Relaxed structures from a DFT study of the aqueous oxidation of the Si-Si bond of Si(OH)3-SiH3 (a cluster model of silicon) by HO2⁻; 2 further explicit waters, multistep oxidation

They can include metastable forms and fragments. Learned potentials proposed many of the starting structures.

The reactants' complex (11 H, 7 O and 2 Si atoms, charge -1, singlet), relaxed in B3LYP-D4 in a continuum of water:
20
pbc="F F F"
O -3.059 -0.287 -1.205
Si -1.457 -0.128 -0.755
O -1.146 -0.487 0.769
O -0.726 -1.188 -1.81
Si -0.76 2.058 -1.286
O 0.372 -2.572 1.009
O 1.184 -2.389 -0.173
O 2.706 -0.35 0.642
O 0.728 0.796 2.09
H -3.697 0.283 -0.749
H -0.274 -1.779 0.954
H 0.033 -1.663 -1.398
H -1.036 2.419 -2.706
H 0.706 2.226 -1.072
H -1.438 3.083 -0.44
H 1.823 -1.669 0.108
H 3.418 -0.608 1.246
H 2.045 0.134 1.207
H 0.613 1.752 1.98
H -0.036 0.368 1.589

The products' complex (11 H, 7 O and 2 Si atoms, charge -1, singlet), relaxed in B3LYP-D4 in a continuum of water:
20
pbc="F F F"
O -2.567 -0.62 -1.507
Si -1.141 -0.665 -0.663
O 0.058 -0.14 -1.553
O -0.994 -2.226 -0.138
Si -0.668 1.488 1.542
O -1.355 0.261 0.7
O 2.426 -0.63 -0.537
O 0.456 2.444 -1.931
O 1.403 -2.462 1.207
H -3.365 -0.912 -1.042
H 1.529 -0.409 -0.951
H -0.178 -2.401 0.392
H -1.072 1.359 2.964
H -1.135 2.801 1.031
H 0.813 1.435 1.453
H 2.707 0.185 -0.097
H 0.27 1.466 -1.787
H -0.403 2.876 -1.823
H 1.871 -1.785 0.651
H 1.346 -2.067 2.09

An intermediate (11 H, 7 O and 2 Si atoms, charge -1, singlet), relaxed in B3LYP-D4 in a continuum of water:
20
pbc="F F F"
O 1.434 -2.266 -0.742
Si 0.229 -1.108 -0.236
O -0.505 -2.218 0.808
O 1.303 -0.059 0.575
Si -0.25 -0.712 -2.53
O -1.152 0.085 -0.009
O -1.703 0.197 1.352
O 0.345 1.855 2.188
O -0.666 2.749 -0.494
H 1.71 -2.883 -0.047
H -1.198 -1.791 1.338
H 2.212 -0.39 0.608
H -0.958 0.555 -2.869
H -1.112 -1.812 -3.062
H 0.985 -0.729 -3.37
H -1.077 0.833 1.783
H 0.859 1.19 1.66
H 0.657 1.764 3.101
H -0.263 2.958 0.363
H -0.85 1.781 -0.415
